Relaxed structures: La3Mn2N5

Films of La3Mn2N5 with (100) faces were cut to different thicknesses. Each has the bulk's composition, and bare surfaces. Indices refer to the conventional cell of the ordered crystal (Immm). The in-plane lattice was held at the bulk's, and all atoms relaxed.

The (100) surface of La3Mn2N5 (Immm), 3.6 Å film, spin-polarized, not the ground state, relaxed in PBEsol:
20
Lattice="20.3985 0 0 0 3.7465 0 0 0 14.8035" pbc="T T F"
La 10.199 1.873 4.996
La 5.723 1.873 6.012
N 8.054 1.873 5.958
N 12.344 1.873 5.958
La 14.676 1.873 6.012
N 10.199 0 6.289
Mn 8.205 0 6.568
Mn 12.193 0 6.568
N 6.35 0 7.173
N 14.048 0 7.173
N 3.849 1.873 7.63
N 16.55 1.873 7.63
Mn 1.994 1.873 8.235
Mn 18.405 1.873 8.235
N 0 1.873 8.515
N 2.145 0 8.846
La 4.476 0 8.791
La 15.922 0 8.791
N 18.253 0 8.846
La 0 0 9.807

The (100) surface of La3Mn2N5 (Immm), 3.6 Å film, spin-polarized, not the ground state, relaxed in r2SCAN:
20
Lattice="20.7133 0 0 0 3.9032 0 0 0 14.8035" pbc="T T F"
La 10.357 1.952 5.002
N 8.182 1.952 5.949
N 12.531 1.952 5.949
La 5.845 1.952 6.036
La 14.869 1.952 6.036
N 10.357 0 6.213
Mn 8.335 0 6.547
Mn 12.378 0 6.547
N 6.438 0 7.13
N 14.275 0 7.13
N 3.918 1.952 7.674
N 16.795 1.952 7.674
Mn 2.022 1.952 8.257
Mn 18.691 1.952 8.257
N 0 1.952 8.59
La 4.512 0 8.768
La 16.201 0 8.768
N 2.174 0 8.855
N 18.539 0 8.855
La 0 0 9.801

The (100) surface of La3Mn2N5 (Immm), 5.4 Å film, spin-polarized, not the ground state, relaxed in PBEsol (doubtful: the cell's symmetry or starting geometry may have kept it from a lower structure):
30
Lattice="20.3985 0 0 0 3.7465 0 0 0 16.6071" pbc="T T F"
N 1.896 0 6.535
N 18.503 0 6.535
Mn 1.851 1.873 6.471
Mn 18.547 1.873 6.471
N 0 1.873 6.643
La 6.098 1.873 6.57
La 14.3 1.873 6.57
N 3.927 1.873 6.664
La 10.199 1.873 6.742
N 16.472 1.873 6.664
La 0 0 8.304
La 3.606 0 8.304
N 6.193 0 8.304
Mn 8.125 0 8.304
N 10.199 0 8.304
Mn 12.273 0 8.304
N 14.206 0 8.304
La 16.792 0 8.304
N 8.243 1.873 8.304
N 12.155 1.873 8.304
N 3.927 1.873 9.943
La 10.199 1.873 9.865
N 16.472 1.873 9.943
N 0 1.873 9.964
La 6.098 1.873 10.037
La 14.3 1.873 10.037
N 1.896 0 10.072
N 18.503 0 10.072
Mn 1.851 1.873 10.136
Mn 18.547 1.873 10.136

The (100) surface of La3Mn2N5 (Immm), 5.4 Å film, spin-polarized, not the ground state, relaxed in r2SCAN (doubtful):
30
Lattice="20.7133 0 0 0 3.9032 0 0 0 16.6071" pbc="T T F"
Mn 1.938 1.952 6.292
Mn 18.775 1.952 6.292
N 1.915 0 6.545
N 18.798 0 6.545
La 6.175 1.952 6.56
La 14.538 1.952 6.56
N 0 1.952 6.713
N 4.009 1.952 6.665
La 10.357 1.952 6.735
N 16.705 1.952 6.665
La 0 0 8.304
La 3.666 0 8.304
N 6.289 0 8.304
Mn 8.244 0 8.304
N 10.357 0 8.304
Mn 12.469 0 8.304
N 14.424 0 8.304
La 17.047 0 8.304
N 8.399 1.952 8.304
N 12.314 1.952 8.304
N 0 1.952 9.894
N 4.009 1.952 9.942
La 10.357 1.952 9.873
N 16.705 1.952 9.942
La 6.175 1.952 10.047
La 14.538 1.952 10.047
N 1.915 0 10.062
N 18.798 0 10.062
Mn 1.938 1.952 10.315
Mn 18.775 1.952 10.315

The (100) surface of La3Mn2N5 (Immm), 7.2 Å film, spin-polarized, not the ground state, relaxed in PBEsol:
40
Lattice="20.3985 0 0 0 3.7465 0 0 0 18.4106" pbc="T T F"
La 10.199 1.873 6.312
La 5.959 1.873 6.376
La 14.44 1.873 6.376
Mn 1.808 1.873 6.964
N 3.747 1.873 7.024
N 16.651 1.873 7.024
Mn 18.59 1.873 6.964
N 1.835 0 7.099
N 18.563 0 7.099
N 0 1.873 7.057
N 8.176 1.873 7.647
N 12.222 1.873 7.647
N 10.199 0 7.732
N 6.184 0 7.815
Mn 8.134 0 7.75
Mn 12.264 0 7.75
N 14.215 0 7.815
La 3.7 0 8.505
La 16.699 0 8.505
La 0 0 8.683
La 10.199 1.873 9.728
La 6.499 1.873 9.905
La 13.899 1.873 9.905
N 4.016 1.873 10.595
N 16.383 1.873 10.595
N 0 1.873 10.678
Mn 2.065 1.873 10.66
Mn 18.333 1.873 10.66
N 2.023 0 10.764
N 18.376 0 10.764
N 8.364 1.873 11.312
N 12.035 1.873 11.312
N 6.452 0 11.386
Mn 8.391 0 11.446
N 10.199 0 11.354
Mn 12.008 0 11.446
N 13.947 0 11.386
La 4.24 0 12.035
La 16.158 0 12.035
La 0 0 12.098

The (100) surface of La3Mn2N5 (Immm), 7.2 Å film, spin-polarized, not the ground state, relaxed in r2SCAN (doubtful):
40
Lattice="20.7133 0 0 0 3.9032 0 0 0 18.4106" pbc="T T F"
La 10.357 1.952 6.266
La 6.06 1.952 6.351
La 14.654 1.952 6.351
Mn 1.895 1.952 6.857
Mn 18.818 1.952 6.857
N 3.869 1.952 7.045
N 16.844 1.952 7.045
N 0 1.952 7.058
N 1.855 0 7.282
N 18.858 0 7.282
Mn 8.255 0 7.645
N 10.357 0 7.645
Mn 12.459 0 7.645
N 8.317 1.952 7.553
N 12.396 1.952 7.553
N 6.311 0 7.739
N 14.402 0 7.739
La 3.811 0 8.473
La 16.903 0 8.473
La 0 0 8.741
La 10.357 1.952 9.67
La 6.546 1.952 9.937
La 14.167 1.952 9.937
N 4.046 1.952 10.672
N 16.668 1.952 10.672
N 0 1.952 10.765
Mn 2.102 1.952 10.766
Mn 18.611 1.952 10.766
N 2.04 0 10.857
N 18.674 0 10.857
N 8.502 1.952 11.128
N 12.212 1.952 11.128
N 6.487 0 11.365
N 10.357 0 11.352
N 14.226 0 11.365
Mn 8.462 0 11.554
Mn 12.252 0 11.554
La 0 0 12.144
La 4.297 0 12.06
La 16.416 0 12.06
